Relaxed structures: Fm-3m NaF(100) on P213 FeSi(100)

2 cells of NaF(100) on 1 of FeSi(100), with [010] along [010]; the film is strained by −3.2% and −3.2% in the plane and +1.3% along its normal. The learned potential PET-MAD placed the film on the substrate, for up to three pairs of terminations. DFT then relaxed up to 6 Å on each side of the interface, with the rest of the substrate held and the rest of the film rigid, and the same atoms of each slab alone.

The interface (16 F, 22 Fe, 16 Na and 22 Si atoms), relaxed in r2SCAN+rVV10:
76
Lattice="4.3987 0 0 0 4.3987 0 0 0 56" pbc="T T F"
Si 3.885 1.784 7.271
Fe 1.69 2.608 7.305
Si 1.798 0.404 7.937
Fe 3.938 3.939 8.147
Fe 0.479 1.694 9.378
Si 2.604 2.604 9.415
Si 0.401 3.992 10.241
Fe 2.691 0.493 10.333
Fe 1.706 2.692 11.531
Si 3.991 1.797 11.629
Si 1.798 0.401 12.424
Fe 3.902 3.902 12.52
Fe 0.497 1.703 13.726
Si 2.601 2.601 13.821
Si 0.401 3.997 14.624
Fe 2.696 0.497 14.719
Fe 1.703 2.696 15.925
Si 3.997 1.798 16.02
Si 1.798 0.401 16.823
Fe 3.902 3.902 16.918
Fe 0.497 1.703 18.124
Si 2.601 2.601 18.22
Si 0.401 3.997 19.022
Fe 2.696 0.497 19.117
Fe 1.703 2.696 20.324
Si 3.997 1.798 20.419
Si 1.798 0.401 21.222
Fe 3.902 3.902 21.317
Fe 0.497 1.703 22.523
Si 2.601 2.601 22.618
Si 0.401 3.997 23.421
Fe 2.696 0.497 23.516
Fe 1.703 2.696 24.722
Si 3.997 1.798 24.817
Si 1.792 0.4 25.625
Fe 3.907 3.903 25.706
Fe 0.491 1.704 26.914
Si 2.597 2.619 27.012
Fe 2.694 0.511 27.86
Si 0.397 3.988 27.851
Fe 1.727 2.657 29.101
Si 3.989 1.782 29.296
Si 1.708 0.436 29.926
Fe 3.879 3.975 30.06
F 3.963 3.521 32.161
Na 3.945 1.319 32.453
Na 1.761 3.429 32.471
F 1.743 1.254 32.745
Na 3.959 3.492 34.845
Na 1.753 1.273 34.92
F 3.953 1.292 34.855
F 1.76 3.472 34.859
F 1.756 1.277 37.207
Na 3.955 1.281 37.19
Na 1.757 3.476 37.194
F 3.957 3.481 37.184
Na 1.759 1.278 39.513
F 3.958 1.278 39.513
F 1.759 3.477 39.513
Na 3.958 3.477 39.513
F 1.759 1.278 41.814
Na 3.958 1.278 41.814
Na 1.759 3.477 41.814
F 3.958 3.477 41.814
Na 1.759 1.278 44.117
F 3.958 1.278 44.117
F 1.759 3.477 44.117
Na 3.958 3.477 44.117
F 1.766 1.282 46.427
Na 3.964 1.282 46.436
Na 1.765 3.481 46.436
F 3.965 3.482 46.427
Na 1.759 1.276 48.732
Na 3.958 3.476 48.732
F 3.959 1.277 48.775
F 1.76 3.476 48.775

The strained slab of Fm-3m NaF(100) alone (16 F and 16 Na atoms), relaxed in r2SCAN+rVV10:
32
Lattice="4.3987 0 0 0 4.3987 0 0 0 30.24" pbc="T T F"
F 1.764 1.264 7.017
Na 3.963 1.264 7.034
Na 1.764 3.463 7.035
F 3.963 3.463 7.02
Na 1.764 1.264 9.34
F 3.963 1.265 9.346
F 1.764 3.464 9.347
Na 3.963 3.464 9.344
F 1.765 1.265 11.662
Na 3.963 1.265 11.662
Na 1.764 3.464 11.662
F 3.964 3.465 11.663
Na 1.765 1.265 13.978
F 3.964 1.265 13.978
F 1.765 3.465 13.978
Na 3.964 3.465 13.978
F 1.765 1.265 16.28
Na 3.964 1.265 16.28
Na 1.765 3.465 16.28
F 3.964 3.465 16.28
Na 1.765 1.265 18.582
F 3.964 1.265 18.582
F 1.765 3.465 18.582
Na 3.964 3.465 18.582
F 1.772 1.27 20.893
Na 3.97 1.269 20.901
Na 1.771 3.469 20.901
F 3.971 3.469 20.893
Na 1.765 1.264 23.198
F 3.965 1.265 23.241
F 1.766 3.464 23.241
Na 3.964 3.463 23.198
